Relaxed crystal structures

Pt15MoS16 (I-4), relaxed in r2SCAN:
{"group": "I-4", "cell": {"a": 9.202, "c": 13.175}, "sites": [["Mo", "2a", 0, 0, 0], ["Pt", "2b", 0, 0, 0.5], ["Pt", "4e", 0, 0, 0.2443], ["Pt", "8g", 0.253, 0.248, 0.8748], ["Pt", "8g", 0.3661, 0.8917, 0.8752], ["Pt", "8g", 0.3601, 0.8991, 0.3744], ["S", "8g", 0.2621, 0.0575, 0.9898], ["S", "8g", 0.2476, 0.0598, 0.4879], ["S", "8g", 0.2506, 0.0559, 0.7624], ["S", "8g", 0.2502, 0.0602, 0.2592]]}

Pt15TcS16 (C2/m), relaxed in r2SCAN:
{"group": "C2/m", "cell": {"a": 12.87, "b": 13.301, "c": 9.169, "beta": 135.16}, "sites": [["Tc", "2a", 0, 0, 0], ["Pt", "2b", 0, 0.5, 0], ["Pt", "4h", 0, 0.2505, 0.5], ["Pt", "8j", 0.7501, 0.125, 0.4996], ["Pt", "4i", 0.1138, 0, 0.7543], ["Pt", "4i", 0.615, 0, 0.7572], ["Pt", "8j", 0.3573, 0.2484, 0.972], ["S", "8j", 0.0021, 0.1163, 0.8039], ["S", "8j", 0.5014, 0.1126, 0.8081], ["S", "8j", 0.1932, 0.1366, 0.6927], ["S", "8j", 0.695, 0.1365, 0.6955]]}

Pt15TcPS15 (P1), relaxed in r2SCAN:
{"group": "P1", "cell": {"a": 9.201, "b": 9.232, "c": 9.147, "alpha": 60.15, "beta": 60.75, "gamma": 58.87}, "sites": [["Tc", "1a", 0.2665, 0.738, 0.3451], ["Pt", "1a", 0.7496, 0.2503, 0.7504], ["Pt", "1a", 0.0014, 0.5011, 0.0015], ["Pt", "1a", 0.5016, -0.0014, 0.5034], ["Pt", "1a", 0.1273, 0.1145, 0.8883], ["Pt", "1a", 0.6206, 0.6253, 0.3734], ["Pt", "1a", 0.3738, 0.3745, 0.6245], ["Pt", "1a", 0.8883, 0.8751, 0.1245], ["Pt", "1a", 0.9021, 0.1047, 0.3604], ["Pt", "1a", 0.3945, 0.6059, 0.8639], ["Pt", "1a", 0.1042, 0.8971, 0.6344], ["Pt", "1a", 0.6069, 0.394, 0.1397], ["Pt", "1a", 0.6112, 0.8855, 0.8635], ["Pt", "1a", 0.1155, 0.3897, 0.3561], ["Pt", "1a", 0.8862, 0.6109, 0.6449], ["Pt", "1a", 0.3846, 0.1143, 0.1415], ["P", "1a", 0.1774, 0.042, 0.1447], ["S", "1a", 0.6699, 0.5571, 0.6359], ["S", "1a", 0.9607, 0.8243, 0.364], ["S", "1a", 0.4428, 0.3283, 0.8645], ["S", "1a", 0.8298, 0.9432, 0.8679], ["S", "1a", 0.3291, 0.4506, 0.3607], ["S", "1a", 0.0567, 0.1733, 0.6358], ["S", "1a", 0.5471, 0.6729, 0.1378], ["S", "1a", 0.614, 0.111, 0.5835], ["S", "1a", 0.1194, 0.6134, 0.079], ["S", "1a", 0.3876, 0.8833, 0.8109], ["S", "1a", 0.8903, 0.3857, 0.3039], ["S", "1a", 0.3828, 0.8904, 0.4191], ["S", "1a", 0.8871, 0.3835, 0.9263], ["S", "1a", 0.6206, 0.112, 0.197], ["S", "1a", 0.1111, 0.6155, 0.6919]]}

Pt14IrMoS16 (Cm), relaxed in r2SCAN:
{"group": "Cm", "cell": {"a": 13.001, "b": 13.379, "c": 9.096, "beta": 135.53}, "sites": [["Mo", "2a", 0.1429, 0, 0.8042], ["Ir", "2a", 0.3762, 0, 0.2269], ["Pt", "2a", 0, 0, 0.0041], ["Pt", "2a", 0.4973, 0, -0.0042], ["Pt", "4b", -0.0004, 0.2517, 0.5], ["Pt", "4b", 0.7481, 0.1234, 0.5], ["Pt", "4b", 0.2515, 0.127, 0.4997], ["Pt", "2a", 0.6101, 0, 0.7503], ["Pt", "2a", 0.8935, 0, 0.2583], ["Pt", "4b", 0.359, 0.2534, 0.9726], ["Pt", "4b", 0.6413, 0.2474, 0.0313], ["S", "4b", 0.999, 0.1167, 0.8133], ["S", "4b", 1.0012, 0.1127, 0.1977], ["S", "4b", 0.5008, 0.1129, 0.8068], ["S", "4b", 0.4958, 0.1129, 0.188], ["S", "4b", 0.1978, 0.1419, 0.6957], ["S", "4b", 0.8098, 0.136, 0.3127], ["S", "4b", 0.6908, 0.1347, 0.6915], ["S", "4b", 0.305, 0.1359, 0.3017]]}

Pt15RuS16 (I-4), relaxed in r2SCAN:
{"group": "I-4", "cell": {"a": 9.166, "c": 13.097}, "sites": [["Ru", "2a", 0, 0, 0], ["Pt", "2b", 0, 0, 0.5], ["Pt", "4e", 0, 0, 0.2407], ["Pt", "8g", 0.2529, 0.2495, 0.875], ["Pt", "8g", 0.3644, 0.8923, 0.8761], ["Pt", "8g", 0.3611, 0.8941, 0.3752], ["S", "8g", 0.2506, 0.0567, 0.9896], ["S", "8g", 0.2491, 0.0574, 0.4882], ["S", "8g", 0.2515, 0.056, 0.7631], ["S", "8g", 0.2499, 0.0578, 0.259]]}

Pt15RuAsS15 (P1), relaxed in r2SCAN:
{"group": "P1", "cell": {"a": 9.31, "b": 9.269, "c": 9.178, "alpha": 59.3, "beta": 60.67, "gamma": 58.88}, "sites": [["Ru", "1a", 0.1301, 0.0783, 0.9055], ["Pt", "1a", 0.2432, 0.7611, 0.2237], ["Pt", "1a", 0.7536, 0.2486, 0.7472], ["Pt", "1a", -0.0002, 0.4973, 0.0004], ["Pt", "1a", 0.5011, -0.0015, 0.5013], ["Pt", "1a", 0.6214, 0.6285, 0.3746], ["Pt", "1a", 0.3712, 0.3731, 0.6282], ["Pt", "1a", 0.8817, 0.8782, 0.1192], ["Pt", "1a", 0.8879, 0.1137, 0.3714], ["Pt", "1a", 0.4012, 0.6015, 0.8593], ["Pt", "1a", 0.1071, 0.8929, 0.6375], ["Pt", "1a", 0.6069, 0.3953, 0.1407], ["Pt", "1a", 0.6145, 0.8841, 0.8569], ["Pt", "1a", 0.1123, 0.3889, 0.3584], ["Pt", "1a", 0.89, 0.6106, 0.6413], ["Pt", "1a", 0.3926, 0.1196, 0.1429], ["As", "1a", 0.1617, 0.0856, 0.1399], ["S", "1a", 0.6742, 0.5566, 0.6343], ["S", "1a", 0.943, 0.8354, 0.3609], ["S", "1a", 0.4497, 0.3272, 0.8598], ["S", "1a", 0.8318, 0.9412, 0.861], ["S", "1a", 0.3275, 0.4444, 0.3656], ["S", "1a", 0.0572, 0.1704, 0.6401], ["S", "1a", 0.5513, 0.6737, 0.1356], ["S", "1a", 0.6077, 0.1138, 0.5829], ["S", "1a", 0.119, 0.6107, 0.074], ["S", "1a", 0.3937, 0.876, 0.8068], ["S", "1a", 0.8839, 0.3919, 0.3085], ["S", "1a", 0.3848, 0.8886, 0.4224], ["S", "1a", 0.8844, 0.3786, 0.9273], ["S", "1a", 0.6222, 0.1138, 0.1939], ["S", "1a", 0.1126, 0.6121, 0.6931]]}

Pt15MoS16 (C2/m), relaxed in r2SCAN:
{"group": "C2/m", "cell": {"a": 12.866, "b": 13.284, "c": 9.241, "beta": 135.31}, "sites": [["Mo", "2a", 0, 0, 0], ["Pt", "2b", 0, 0.5, 0], ["Pt", "4h", 0, 0.2515, 0.5], ["Pt", "8j", 0.7489, 0.1256, 0.497], ["Pt", "4i", 0.1148, 0, 0.7523], ["Pt", "4i", 0.6167, 0, 0.759], ["Pt", "8j", 0.3572, 0.2487, 0.9707], ["S", "8j", 0.0021, 0.1178, 0.798], ["S", "8j", 0.5031, 0.1123, 0.8102], ["S", "8j", 0.1942, 0.1376, 0.6928], ["S", "8j", 0.6957, 0.1357, 0.6948]]}

Pt15TcS16 (I-4), relaxed in r2SCAN:
{"group": "I-4", "cell": {"a": 9.174, "c": 13.183}, "sites": [["Tc", "2a", 0, 0, 0], ["Pt", "2b", 0, 0, 0.5], ["Pt", "4e", 0, 0, 0.2449], ["Pt", "8g", 0.2527, 0.2487, 0.8748], ["Pt", "8g", 0.3659, 0.892, 0.8758], ["Pt", "8g", 0.3609, 0.8964, 0.3747], ["S", "8g", 0.2566, 0.057, 0.989], ["S", "8g", 0.2486, 0.0586, 0.4879], ["S", "8g", 0.251, 0.0555, 0.7623], ["S", "8g", 0.2503, 0.0587, 0.2597]]}

Pt15TcS16 (C2/m), relaxed in r2SCANh:
{"group": "C2/m", "cell": {"a": 12.841, "b": 13.268, "c": 9.152, "beta": 135.17}, "sites": [["Tc", "2a", 0, 0, 0], ["Pt", "2b", 0, 0.5, 0], ["Pt", "4h", 0, 0.2506, 0.5], ["Pt", "8j", 0.7501, 0.1252, 0.4994], ["Pt", "4i", 0.1133, 0, 0.7537], ["Pt", "4i", 0.6145, 0, 0.7568], ["Pt", "8j", 0.3571, 0.2484, 0.9714], ["S", "8j", 0.0021, 0.1163, 0.8038], ["S", "8j", 0.5015, 0.1124, 0.8083], ["S", "8j", 0.193, 0.1368, 0.6924], ["S", "8j", 0.6949, 0.1365, 0.6954]]}
